Relaxed structures: Pnnm FeSe2(010) on Fm-3m MgO(100)

3 cells of FeSe2(010) on 6 of MgO(100), with [101] along [011]; the film is strained by +4.8% and −2.0% in the plane and −0.4% along its normal. The learned potential PET-MAD placed the film on the substrate, for up to three pairs of terminations. DFT then relaxed up to 6 Å on each side of the interface, with the rest of the substrate held and the rest of the film rigid, and the same atoms of each slab alone.

The interface (24 Fe, 54 Mg, 54 O and 48 Se atoms), relaxed in r2SCAN+rVV10:
180
Lattice="5.9181 0 0 0 8.8772 0 0 0 56" pbc="T T F"
Mg 2.956 0 7.442
Mg 5.915 0 7.442
O 1.477 1.479 7.426
O 4.436 1.479 7.426
Mg 2.956 2.959 7.442
Mg 5.915 2.959 7.442
O 1.477 4.438 7.426
O 4.436 4.438 7.426
Mg 2.956 5.918 7.442
Mg 5.915 5.918 7.442
O 1.477 7.397 7.426
O 4.436 7.397 7.426
O 2.956 -0.001 9.549
O 5.915 -0.001 9.549
Mg 1.477 1.479 9.53
Mg 4.436 1.479 9.53
O 2.956 2.958 9.549
O 5.915 2.958 9.549
Mg 1.477 4.439 9.53
Mg 4.436 4.439 9.53
O 2.956 5.918 9.549
O 5.915 5.918 9.549
Mg 1.477 7.397 9.53
Mg 4.436 7.397 9.53
Mg 2.957 0 11.625
Mg 5.916 0 11.625
O 1.478 1.479 11.642
O 4.437 1.479 11.642
Mg 2.957 2.959 11.625
Mg 5.916 2.959 11.625
O 1.478 4.438 11.642
O 4.437 4.438 11.642
Mg 2.957 5.918 11.625
Mg 5.916 5.918 11.625
O 1.478 7.397 11.642
O 4.437 7.397 11.642
O 0 0 13.725
O 2.959 0 13.725
Mg 1.48 1.48 13.725
Mg 4.439 1.48 13.725
O 0 2.959 13.725
O 2.959 2.959 13.725
Mg 1.48 4.439 13.725
Mg 4.439 4.439 13.725
O 0 5.918 13.725
O 2.959 5.918 13.725
Mg 1.48 7.398 13.725
Mg 4.439 7.398 13.725
Mg 0 0 15.817
Mg 2.959 0 15.817
O 1.48 1.48 15.817
O 4.439 1.48 15.817
Mg 0 2.959 15.817
Mg 2.959 2.959 15.817
O 1.48 4.439 15.817
O 4.439 4.439 15.817
Mg 0 5.918 15.817
Mg 2.959 5.918 15.817
O 1.48 7.398 15.817
O 4.439 7.398 15.817
O 0 0 17.909
O 2.959 0 17.909
Mg 1.48 1.48 17.909
Mg 4.439 1.48 17.909
O 0 2.959 17.909
O 2.959 2.959 17.909
Mg 1.48 4.439 17.909
Mg 4.439 4.439 17.909
O 0 5.918 17.909
O 2.959 5.918 17.909
Mg 1.48 7.398 17.909
Mg 4.439 7.398 17.909
Mg 0 0.003 20.008
Mg 2.959 0.003 20.01
O 1.48 1.481 20.007
O 4.438 1.482 20.008
Mg 0 2.961 20.009
Mg 2.959 2.962 20.01
O 1.48 4.441 20.008
O 4.439 4.441 20.006
Mg 0.001 5.921 20.01
Mg 2.959 5.921 20.008
O 1.48 7.401 20.007
O 4.439 7.401 20.008
O 2.96 0.007 22.11
O 5.916 0.005 22.103
Mg 1.482 1.486 22.11
Mg 4.435 1.483 22.114
O 0.001 2.963 22.102
O 2.959 2.962 22.107
Mg 1.479 4.442 22.113
Mg 4.442 4.446 22.107
O 0.002 5.925 22.107
O 2.96 5.924 22.099
Mg 1.48 7.403 22.11
Mg 4.439 7.403 22.113
Mg 0.001 0.003 24.181
Mg 2.952 0.006 24.23
O 1.466 1.501 24.223
O 4.443 1.478 24.231
Mg 2.968 2.967 24.21
Mg 5.91 2.971 24.188
O 1.488 4.439 24.242
O 4.442 4.456 24.19
Mg 0.009 5.923 24.227
Mg 2.958 5.925 24.173
O 1.484 7.403 24.2
O 4.434 7.409 24.248
Se 1.854 0.346 27.078
Se 3.753 3.334 27.115
Se 5.753 6.269 27.097
Fe 1.753 2.543 27.948
Fe 5.702 8.472 27.944
Fe 3.724 5.515 27.962
Se 5.484 1.931 28.531
Se 1.521 4.909 28.537
Se 3.505 7.865 28.55
Se 2.529 1.946 29.973
Se 4.501 4.905 29.979
Se 0.558 7.866 29.972
Fe 4.652 2.609 30.695
Fe 0.702 5.573 30.7
Fe 2.679 8.53 30.705
Se 4.814 0.299 31.447
Se 0.868 3.259 31.446
Se 2.837 6.218 31.451
Se 1.857 0.296 32.824
Se 3.83 3.255 32.824
Se 5.803 6.214 32.824
Fe 1.694 2.61 33.566
Fe 3.667 5.569 33.566
Fe 5.639 8.528 33.566
Se 5.475 1.968 34.308
Se 1.529 4.927 34.308
Se 3.502 7.886 34.308
Se 2.517 1.965 35.684
Se 4.49 4.925 35.684
Se 0.545 7.883 35.684
Fe 4.653 2.61 36.429
Fe 0.708 5.569 36.429
Fe 2.68 8.528 36.429
Se 4.816 0.297 37.172
Se 0.871 3.256 37.172
Se 2.843 6.215 37.172
Se 1.857 0.296 38.549
Se 3.83 3.255 38.549
Se 5.803 6.214 38.549
Fe 1.694 2.61 39.291
Fe 3.667 5.569 39.291
Fe 5.639 8.528 39.291
Se 5.475 1.968 40.033
Se 1.529 4.927 40.033
Se 3.502 7.886 40.033
Se 2.517 1.965 41.409
Se 4.49 4.925 41.409
Se 0.545 7.883 41.409
Fe 4.653 2.61 42.154
Fe 0.708 5.569 42.154
Fe 2.68 8.528 42.154
Se 4.816 0.297 42.897
Se 0.871 3.256 42.897
Se 2.843 6.215 42.897
Se 1.858 0.304 44.267
Se 3.831 3.263 44.267
Se 5.803 6.222 44.267
Fe 1.692 2.614 45.011
Fe 3.665 5.573 45.011
Fe 5.637 8.532 45.011
Se 5.489 1.946 45.748
Se 1.543 4.905 45.748
Se 3.516 7.865 45.748
Se 2.508 1.955 47.19
Se 4.481 4.914 47.19
Se 0.535 7.873 47.19
Fe 4.726 2.529 47.753
Fe 0.781 5.488 47.753
Fe 2.753 8.447 47.753
Se 4.775 0.338 48.636
Se 0.83 3.297 48.636
Se 2.802 6.256 48.636

The strained slab of Pnnm FeSe2(010) alone (24 Fe and 48 Se atoms), relaxed in r2SCAN+rVV10:
72
Lattice="5.9181 0 0 0 8.8772 0 0 0 34.56" pbc="T T F"
Se 1.801 0.397 6.506
Se 3.774 3.356 6.506
Se 5.747 6.315 6.506
Fe 1.754 2.58 7.37
Fe 3.726 5.539 7.37
Fe 5.699 8.498 7.37
Se 5.468 1.982 7.953
Se 1.523 4.941 7.953
Se 3.495 7.9 7.953
Se 2.521 1.978 9.392
Se 4.493 4.937 9.392
Se 0.548 7.896 9.392
Fe 4.642 2.642 10.117
Fe 0.697 5.601 10.117
Fe 2.67 8.56 10.117
Se 4.804 0.33 10.866
Se 0.859 3.289 10.866
Se 2.832 6.248 10.866
Se 1.851 0.326 12.242
Se 3.824 3.285 12.242
Se 5.797 6.244 12.242
Fe 1.688 2.64 12.985
Fe 3.66 5.599 12.985
Fe 5.633 8.558 12.985
Se 5.469 1.998 13.726
Se 1.523 4.957 13.726
Se 3.496 7.916 13.726
Se 2.511 1.996 15.102
Se 4.484 4.955 15.102
Se 0.539 7.914 15.102
Fe 4.647 2.64 15.847
Fe 0.701 5.599 15.847
Fe 2.674 8.558 15.847
Se 4.81 0.327 16.59
Se 0.865 3.286 16.59
Se 2.837 6.245 16.59
Se 1.851 0.326 17.967
Se 3.824 3.285 17.967
Se 5.797 6.244 17.967
Fe 1.688 2.64 18.71
Fe 3.66 5.599 18.71
Fe 5.633 8.558 18.71
Se 5.469 1.998 19.451
Se 1.523 4.957 19.451
Se 3.496 7.916 19.451
Se 2.511 1.996 20.827
Se 4.484 4.955 20.827
Se 0.539 7.914 20.827
Fe 4.647 2.64 21.572
Fe 0.701 5.599 21.572
Fe 2.674 8.558 21.572
Se 4.81 0.327 22.316
Se 0.865 3.286 22.316
Se 2.837 6.245 22.316
Se 1.852 0.334 23.685
Se 3.824 3.293 23.685
Se 5.797 6.252 23.685
Fe 1.686 2.644 24.429
Fe 3.659 5.603 24.429
Fe 5.631 8.562 24.429
Se 5.483 1.977 25.166
Se 1.537 4.936 25.166
Se 3.51 7.895 25.166
Se 2.502 1.985 26.608
Se 4.474 4.944 26.608
Se 0.529 7.904 26.608
Fe 4.72 2.559 27.172
Fe 0.775 5.518 27.172
Fe 2.747 8.477 27.172
Se 4.769 0.368 28.054
Se 0.824 3.328 28.054
Se 2.796 6.287 28.054
